Relaxed surfaces of BaTe4La5Sb2 (P4/mmm)

Miller indices refer to the conventional cell with roughly a = 4.6 Å, c = 19.7 Å. A slab's termination, or an adsorbate's site, needn't be the most stable one. Unless it was free, the lattice is the bulk crystal's, which may come from another functional.

A (110) slab (4 Ba, 20 La, 8 Sb and 16 Te atoms), relaxed in r2SCAN+rVV10:
48
Lattice="6.5636 0 0 0 19.6864 0 0 0 25.6454" pbc="T T F"
Te 0 0 7.582
Ba 3.282 0 7.695
Te 3.282 3.407 7.841
Te 3.282 9.843 7.833
Te 3.282 16.279 7.841
Sb 0 6.605 7.85
Sb 0 13.081 7.85
La 0 3.437 8.114
La 3.282 6.623 8.137
La 0 9.843 8.114
La 3.282 13.064 8.137
La 0 16.25 8.114
Ba 0 0 11.11
Te 3.282 0 11.086
Te 0 3.365 11.231
La 3.282 3.379 11.186
La 0 6.603 11.19
Sb 3.282 6.602 11.239
Te 0 9.843 11.233
La 3.282 9.843 11.201
La 0 13.084 11.19
Sb 3.282 13.084 11.239
Te 0 16.322 11.231
La 3.282 16.307 11.186
Te 3.282 3.365 14.415
Sb 0 6.602 14.407
La 0 9.843 14.445
Te 3.282 9.843 14.412
Sb 0 13.084 14.407
Te 3.282 16.322 14.415
Ba 3.282 0 14.535
La 0 3.379 14.46
La 3.282 6.603 14.456
La 3.282 13.084 14.456
La 0 16.307 14.46
Te 0 0 14.56
La 3.282 3.437 17.531
La 0 6.623 17.509
La 3.282 9.843 17.531
La 0 13.064 17.509
La 3.282 16.25 17.531
Te 0 3.407 17.804
Sb 3.282 6.605 17.795
Te 0 9.843 17.812
Sb 3.282 13.081 17.795
Te 0 16.279 17.804
Ba 0 0 17.95
Te 3.282 0 18.063

A (001) slab (1 Ba, 5 La, 2 Sb and 4 Te atoms), relaxed in r2SCAN+rVV10 with the first 4 atoms held:
12
Lattice="4.6412 0 0 0 4.6412 0 0 0 32.1077" pbc="T T F"
La 0 0 14.513
Sb 2.321 2.321 14.502
Te 0 0 17.743
La 2.321 2.321 17.743
Ba 0 0 7.891
Te 2.321 2.321 7.936
Te 0 0 11.25
La 2.321 2.321 11.312
Sb 2.321 2.321 20.934
La 0 0 21.014
La 2.321 2.321 24.011
Te 0 0 24.372

A (111) slab (8 Ba, 40 La, 16 Sb and 32 Te atoms), relaxed in r2SCAN+rVV10:
96
Lattice="6.5636 0 0 0 39.9161 0 0 0 28.7486" pbc="T T F"
Te 0 39.88 7.429
Ba 3.282 39.64 7.581
Te 0 22.802 8.345
Te 3.282 2.949 8.363
La 0 2.97 8.623
La 3.282 23.069 8.679
Sb 0 6.117 8.91
Sb 3.282 26.087 8.913
La 3.282 6.052 9.205
La 0 25.945 9.208
Te 3.282 9.249 9.462
Te 0 29.169 9.46
La 0 9.214 9.748
La 3.282 29.16 9.753
Sb 3.282 32.349 10.039
Sb 0 12.412 10.051
La 3.282 12.335 10.335
La 0 32.268 10.327
Te 3.282 15.518 10.611
Te 0 35.457 10.578
Ba 0 38.83 10.833
La 0 15.472 10.873
Te 0 18.827 10.892
La 3.282 35.374 10.875
Te 3.282 38.787 10.876
Ba 3.282 18.832 11.099
La 3.282 2.29 11.628
La 0 22.19 11.579
Te 0 2.23 11.655
Te 3.282 22.174 11.663
La 0 5.449 12.191
Sb 3.282 5.448 12.245
La 3.282 25.389 12.2
Sb 0 25.377 12.252
Te 0 8.636 12.812
La 3.282 8.64 12.777
La 0 28.586 12.774
Te 3.282 28.583 12.816
La 0 11.837 13.345
La 3.282 31.785 13.336
Sb 3.282 11.823 13.394
Sb 0 31.768 13.381
La 3.282 15.003 13.912
La 0 34.951 13.882
Te 0 15.011 13.956
Te 3.282 34.959 13.968
Te 0 38.305 14.284
Ba 0 18.342 14.39
Ba 3.282 38.295 14.359
Te 3.282 18.332 14.464
La 0 1.718 14.836
Te 3.282 1.709 14.793
Te 0 21.677 14.781
La 3.282 21.685 14.867
Sb 0 4.897 15.355
La 3.282 4.883 15.404
La 0 24.852 15.413
Sb 3.282 24.869 15.368
Te 3.282 8.084 15.937
Te 0 28.053 15.932
La 0 8.081 15.971
La 3.282 28.05 15.974
Sb 0 11.272 16.503
La 0 31.247 16.548
Sb 3.282 31.259 16.497
La 3.282 11.271 16.557
La 0 14.43 17.121
Te 3.282 14.49 17.094
Te 0 34.462 17.085
La 3.282 34.446 17.169
Ba 0 37.804 17.649
La 3.282 1.248 17.876
Te 0 17.849 17.872
Ba 3.282 17.806 17.915
La 0 21.262 17.873
Te 3.282 37.809 17.857
Te 0 1.202 18.137
Te 3.282 21.179 18.17
La 0 4.385 18.414
La 3.282 24.368 18.422
Sb 3.282 4.308 18.698
Sb 0 24.288 18.709
La 3.282 7.507 19.001
La 0 27.476 18.996
Te 0 7.471 19.287
Te 3.282 27.467 19.289
La 0 10.668 19.544
La 3.282 30.691 19.54
Sb 3.282 10.603 19.838
Sb 0 30.549 19.836
La 3.282 13.75 20.126
La 0 33.567 20.069
Te 0 13.771 20.385
Te 3.282 33.834 20.404
Ba 0 16.996 21.167
Te 3.282 16.756 21.32

A (111) slab (4 Ba, 20 La, 8 Sb and 16 Te atoms), relaxed in r2SCAN+rVV10 with the first 20 atoms held:
48
Lattice="6.5636 0 0 3.2818 19.958 0 0 0 28.193" pbc="T T F"
La 3.282 5.983 11.669
Sb 6.564 5.972 11.667
Te 3.282 9.17 12.2
La 6.564 9.17 12.2
La 3.282 12.356 12.731
Sb 6.564 12.367 12.733
Te 3.282 15.546 13.263
La 6.564 15.527 13.26
Ba 3.282 18.879 13.819
Te 6.564 18.879 13.819
La 3.282 2.273 14.378
Te 6.564 2.253 14.374
Sb 3.282 5.432 14.904
La 6.564 5.443 14.906
La 3.282 8.63 15.437
Te 6.564 8.63 15.437
Sb 3.282 11.827 15.97
La 6.564 11.816 15.968
La 3.282 14.987 16.497
Te 6.564 15.006 16.5
Te 6.564 3.354 7.867
La 3.282 3.634 8.187
Sb 3.282 6.656 8.374
La 6.564 6.518 8.636
Te 6.564 9.744 8.88
La 3.282 9.751 9.147
Sb 3.282 12.946 9.433
La 6.564 12.859 9.683
Te 6.564 16.06 9.96
La 3.282 16.023 10.204
Te 3.282 19.378 10.335
Ba 6.564 19.39 10.48
La 6.564 2.773 11.119
Te 3.282 2.759 11.177
Ba 6.564 18.334 17.287
Te 3.282 18.384 17.287
La 6.564 1.834 17.435
Te 3.282 1.741 17.689
La 3.282 4.934 17.948
Sb 6.564 4.881 18.214
La 6.564 8.079 18.498
Te 3.282 8.042 18.759
La 3.282 11.239 19.002
Sb 6.564 11.184 19.272
La 6.564 14.329 19.541
Te 3.282 14.353 19.772
Ba 3.282 17.568 20.578
Te 6.564 17.334 20.718

A (112) slab (4 Ba, 20 La, 8 Sb and 16 Te atoms), relaxed in r2SCAN+rVV10 with the first 24 atoms held:
48
Lattice="6.5636 0 0 0 20.7517 0 0 0 29.2293" pbc="T T F"
Sb 0 5.225 12.033
La 3.282 5.235 12.036
Te 0 15.47 11.989
La 3.282 15.452 11.983
La 0 8.3 13.058
Te 3.282 8.3 13.058
Ba 0 18.676 13.058
Te 3.282 18.676 13.058
Te 0 1.129 14.127
La 3.282 1.148 14.133
Sb 0 11.375 14.083
La 3.282 11.364 14.08
La 0 4.197 15.15
Sb 3.282 4.187 15.146
La 0 14.414 15.096
Te 3.282 14.432 15.103
Te 0 7.262 16.171
La 3.282 7.262 16.171
Te 0 17.638 16.171
Ba 3.282 17.638 16.171
La 0 0.11 17.246
Te 3.282 0.091 17.24
La 0 10.326 17.193
Sb 3.282 10.337 17.197
Te 0 3.286 7.857
La 3.282 3.489 8.224
Sb 3.282 6.439 8.89
La 0 6.268 9.13
Ba 3.282 19.765 9.831
Te 0 19.91 9.778
Te 0 9.412 9.879
La 3.282 9.369 10.138
Sb 3.282 12.495 10.893
Te 3.282 2.129 11.043
La 0 2.168 10.976
La 0 12.366 11.161
La 3.282 3.195 18.069
Te 0 13.432 18.186
Sb 0 3.067 18.337
La 3.282 13.394 18.253
La 0 6.193 19.092
Te 3.282 6.15 19.35
Ba 0 16.548 19.399
Te 3.282 16.404 19.452
La 3.282 9.294 20.099
Sb 0 9.122 20.34
La 0 12.073 21.005
Te 3.282 12.276 21.372

A (113) slab (4 Ba, 20 La, 8 Sb and 16 Te atoms), relaxed in r2SCAN+rVV10 with the first 30 atoms held:
48
Lattice="6.5636 0 0 3.2818 22.011 0 0 0 30.3887" pbc="T T F"
Sb 3.282 11.703 12.242
La 6.564 11.693 12.236
La 3.282 4.446 12.282
Sb 6.564 4.436 12.277
Ba 3.282 19.075 12.259
Te 6.564 19.075 12.259
Te 3.282 7.336 13.727
La 6.564 7.336 13.727
La 3.282 14.568 13.674
Te 6.564 14.585 13.683
La 3.282 0.104 13.779
Te 6.564 0.086 13.77
Sb 3.282 2.968 15.212
La 6.564 2.978 15.217
La 3.282 10.225 15.172
Sb 6.564 10.235 15.177
Te 3.282 17.607 15.194
Ba 6.564 17.607 15.194
Te 3.282 13.117 16.618
La 6.564 13.1 16.609
La 3.282 5.868 16.662
Te 6.564 5.868 16.662
La 3.282 20.647 16.714
Te 6.564 20.629 16.706
Sb 6.564 1.5 18.147
Sb 3.282 8.767 18.112
La 6.564 8.757 18.107
Ba 3.282 16.139 18.13
Te 6.564 16.139 18.13
La 3.282 1.511 18.152
Te 6.564 3.082 7.856
La 3.282 3.234 8.247
Te 3.282 20.709 9.186
Sb 3.282 6.055 9.328
Ba 6.564 20.543 9.264
La 6.564 5.857 9.541
Te 6.564 8.875 10.703
Te 3.282 1.496 10.846
La 6.564 1.558 10.792
La 3.282 8.772 10.976
La 6.564 4.447 19.423
La 3.282 11.503 19.465
Te 6.564 11.805 19.565
Te 3.282 4.345 19.693
La 3.282 7.37 20.87
Sb 6.564 7.175 21.08
La 6.564 10.045 22.09
Te 3.282 10.236 22.476

A (210) slab (5 Ba, 25 La, 10 Sb and 20 Te atoms), relaxed in r2SCAN+rVV10 with the first 24 atoms held:
60
Lattice="10.378 0 0 0 19.6864 0 0 0 25.1402" pbc="T T F"
Te 9.34 0 11.013
La 9.34 3.398 11.013
Sb 9.34 6.602 11.013
La 9.34 9.843 11.013
Sb 9.34 13.085 11.013
La 9.34 16.288 11.013
Ba 2.076 0 12.051
Te 2.076 3.379 12.051
La 2.076 6.613 12.051
Te 2.076 9.843 12.051
La 2.076 13.074 12.051
Te 2.076 16.308 12.051
Te 5.189 0 13.089
La 5.189 3.398 13.089
Sb 5.189 6.602 13.089
La 5.189 9.843 13.089
Sb 5.189 13.085 13.089
La 5.189 16.288 13.089
Ba 8.302 0 14.127
Te 8.302 3.379 14.127
La 8.302 6.613 14.127
Te 8.302 9.843 14.127
La 8.302 13.074 14.127
Te 8.302 16.308 14.127
Ba 0.011 0 7.809
Te 0.102 3.446 7.885
Te 0.123 9.843 7.867
Te 0.102 16.24 7.885
La 0.285 6.64 8.216
La 0.285 13.046 8.216
Te 3.132 0 8.648
Sb 3.263 6.596 8.906
Sb 3.263 13.09 8.906
La 3.107 3.406 9.136
La 3.107 16.28 9.136
La 3.148 9.843 9.151
Ba 6.179 0 9.921
Te 6.262 3.393 9.906
Te 6.291 9.843 9.903
Te 6.262 16.293 9.906
La 6.182 6.627 10.174
La 6.182 13.06 10.174
La 1.091 3.406 14.988
La 1.079 9.843 14.982
La 1.091 16.28 14.988
Sb 1.013 6.588 15.18
Sb 1.013 13.098 15.18
Te 1.018 0 15.346
La 4.128 6.631 15.993
La 4.128 13.055 15.993
Te 4.041 3.4 16.238
Te 4.041 16.286 16.238
Te 4.004 9.843 16.253
Ba 4.169 0 16.352
La 7.044 3.432 16.982
La 7.009 9.843 16.968
La 7.044 16.254 16.982
Sb 7.117 6.583 17.218
Sb 7.117 13.103 17.218
Te 7.323 0 17.496
